Relaxed structures: In0.0625Ga0.9375Sb/In0.25Ga0.75Sb on GaSb(001)

Each layer is strained to the substrate's lattice, and an alloy is one quasirandom cell.

A superlattice of the two layers (Ga39In9Sb48), relaxed in r2SCAN:
96
Lattice="8.6394 0 0 0 8.6394 0 0 0 37.4206" pbc="T T T"
Ga 4.367 0.005 0.811
In 8.616 0.006 0.779
Ga 8.603 4.316 0.797
Ga 4.356 4.316 0.857
Sb 2.147 4.316 2.316
Sb 2.248 0.005 2.375
Sb 6.493 4.319 2.392
Sb 6.411 0.003 2.451
Ga 2.173 2.175 3.878
Ga 6.471 2.176 3.931
Ga 2.174 6.466 3.871
Ga 6.471 6.465 3.928
Sb 0.014 2.158 5.417
Sb 4.309 2.172 5.434
Sb 0.015 6.483 5.413
Sb 4.308 6.469 5.431
Ga 0.007 0 6.945
Ga 4.314 0 6.948
Ga 0.007 4.321 6.942
Ga 4.314 4.321 6.944
Sb 2.158 0.001 8.482
Sb 6.482 0.001 8.473
Sb 2.173 4.321 8.463
Sb 6.468 4.321 8.455
Ga 2.177 2.173 9.992
Ga 6.465 2.173 9.992
Ga 2.177 6.468 9.992
Ga 6.465 6.469 9.993
Sb 4.317 2.148 11.545
Sb 0.005 2.242 11.481
Sb 0.004 6.399 11.481
Sb 4.317 6.493 11.544
Ga 4.314 4.321 13.045
In 0.013 0.001 13.11
Ga 4.315 0 13.105
Ga 0.009 4.321 13.092
Sb 2.189 4.322 14.614
Sb 6.455 4.321 14.578
Sb 2.255 0 14.746
Sb 6.392 0 14.708
Ga 2.205 2.202 16.207
Ga 6.442 2.201 16.153
Ga 2.205 6.439 16.212
Ga 6.443 6.439 16.156
Sb 8.617 2.246 17.631
Sb 8.615 6.395 17.639
Sb 4.353 2.187 17.762
Sb 4.355 6.454 17.769
Ga 8.587 4.317 19.25
Ga 4.377 0.004 19.27
In 8.592 0.004 19.261
Ga 4.362 4.317 19.315
Sb 2.137 4.32 20.713
Sb 2.252 0.002 20.783
Sb 6.489 4.309 20.896
Sb 6.398 0.01 20.969
Ga 6.46 6.461 22.448
In 2.161 2.181 22.47
Ga 6.46 2.178 22.493
In 2.161 6.46 22.469
Sb 4.393 2.171 24.121
Sb 8.55 2.157 24.104
Sb 4.416 6.466 24.085
Sb 8.527 6.481 24.068
Ga 4.362 4.335 25.614
Ga 8.585 4.335 25.61
Ga 4.365 8.622 25.615
Ga 8.586 8.621 25.612
Sb 2.165 4.396 27.062
Sb 2.154 8.549 27.076
Sb 6.478 0 27.203
Sb 6.462 4.32 27.186
In 2.171 2.161 28.714
Ga 6.459 2.171 28.707
Ga 2.178 6.462 28.696
Ga 6.465 6.469 28.704
Sb 8.628 6.404 30.196
Sb 8.529 2.241 30.292
Sb 4.338 6.488 30.262
Sb 4.422 2.141 30.352
Ga 4.371 4.337 31.804
Ga 8.572 4.35 31.843
Ga 4.39 8.611 31.864
In 8.583 8.614 31.879
Sb 2.172 4.324 33.233
Sb 6.443 4.347 33.45
Sb 2.264 8.638 33.378
Sb 6.39 8.619 33.591
In 2.203 2.214 35.025
Ga 6.43 2.207 35.035
In 2.204 6.429 35.031
Ga 6.429 6.437 35.077
Sb 8.549 2.257 36.585
Sb 8.558 6.385 36.603
Sb 4.405 2.187 36.725
Sb 4.396 6.455 36.744
